Relaxed structures: Cs2SnCl4I2

In Cs2SnCl4I2, every Cl atom was replaced by F or Br. Each began in the structure of Cs2SnCl4I2, and the atoms and the lattice relaxed within its symmetry.

Cs2SnCl4I2 (I4/mmm), relaxed in BEEF-vdW (VASP):
{"group": "I4/mmm", "cell": {"a": 8.237, "c": 10.62}, "sites": [["Cl", "8h", 0.2167, 0.2167, 0], ["Cs", "4d", 0, 0.5, 0.25], ["I", "4e", 0, 0, 0.2698], ["Sn", "2a", 0, 0, 0]]}

Cs2SnCl4I2 (I4/mmm), relaxed in BLYP (SIESTA):
{"group": "I4/mmm", "cell": {"a": 8.389, "c": 11.008}, "sites": [["Cl", "8h", 0.2179, 0.2179, 0], ["Cs", "4d", 0, 0.5, 0.25], ["I", "4e", 0, 0, 0.2659], ["Sn", "2a", 0, 0, 0]]}

Cs2SnF4I2 (I4/mmm), unstable to distortion according to a learned potential, relaxed in PBEsol (GPAW):
{"group": "I4/mmm", "cell": {"a": 7.494, "c": 9.224}, "sites": [["Cs", "4d", 0, 0.5, 0.25], ["F", "8h", 0.1889, 0.1889, 0], ["I", "4e", 0, 0, 0.3031], ["Sn", "2a", 0, 0, 0]]}

Cs2SnF4I2 (I4/mmm), unstable to distortion according to a learned potential, relaxed in HSE06 (VASP):
{"group": "I4/mmm", "cell": {"a": 7.677, "c": 9.463}, "sites": [["Cs", "4d", 0, 0.5, 0.25], ["F", "8h", 0.1837, 0.1837, 0], ["I", "4e", 0, 0, 0.2955], ["Sn", "2a", 0, 0, 0]]}

Cs2SnBr4I2 (I4/mmm), relaxed in BEEF-vdW (VASP):
{"group": "I4/mmm", "cell": {"a": 8.336, "c": 11.395}, "sites": [["Br", "8h", 0.2289, 0.2289, 0], ["Cs", "4d", 0, 0.5, 0.25], ["I", "4e", 0, 0, 0.2538], ["Sn", "2a", 0, 0, 0]]}

Cs2SnBr4I2 (I4/mmm), relaxed in BLYP (SIESTA):
{"group": "I4/mmm", "cell": {"a": 8.555, "c": 11.637}, "sites": [["Br", "8h", 0.228, 0.228, 0], ["Cs", "4d", 0, 0.5, 0.25], ["I", "4e", 0, 0, 0.2543], ["Sn", "2a", 0, 0, 0]]}

Cs2SnBr4I2 (I4/mmm), held on the lattice of Cs2SnCl4I2, relaxed in r2SCAN (VASP):
{"group": "I4/mmm", "cell": {"a": 8.016, "c": 10.282}, "sites": [["Br", "8h", 0.2327, 0.2327, 0], ["Cs", "4d", 0, 0.5, 0.25], ["I", "4e", 0, 0, 0.2741], ["Sn", "2a", 0, 0, 0]]}

Cs2SnBr4I2 (I4/mmm), held on the lattice of Cs2SnCl4I2, relaxed in PBEsol (GPAW):
{"group": "I4/mmm", "cell": {"a": 7.887, "c": 10.105}, "sites": [["Br", "8h", 0.2356, 0.2356, 0], ["Cs", "4d", 0, 0.5, 0.25], ["I", "4e", 0, 0, 0.2786], ["Sn", "2a", 0, 0, 0]]}

Cs2SnBr4I2 (I4/mmm), held on the lattice of Cs2SnCl4I2, relaxed in HSE06 (VASP):
{"group": "I4/mmm", "cell": {"a": 8.057, "c": 10.628}, "sites": [["Br", "8h", 0.2309, 0.2309, 0], ["Cs", "4d", 0, 0.5, 0.25], ["I", "4e", 0, 0, 0.2646], ["Sn", "2a", 0, 0, 0]]}
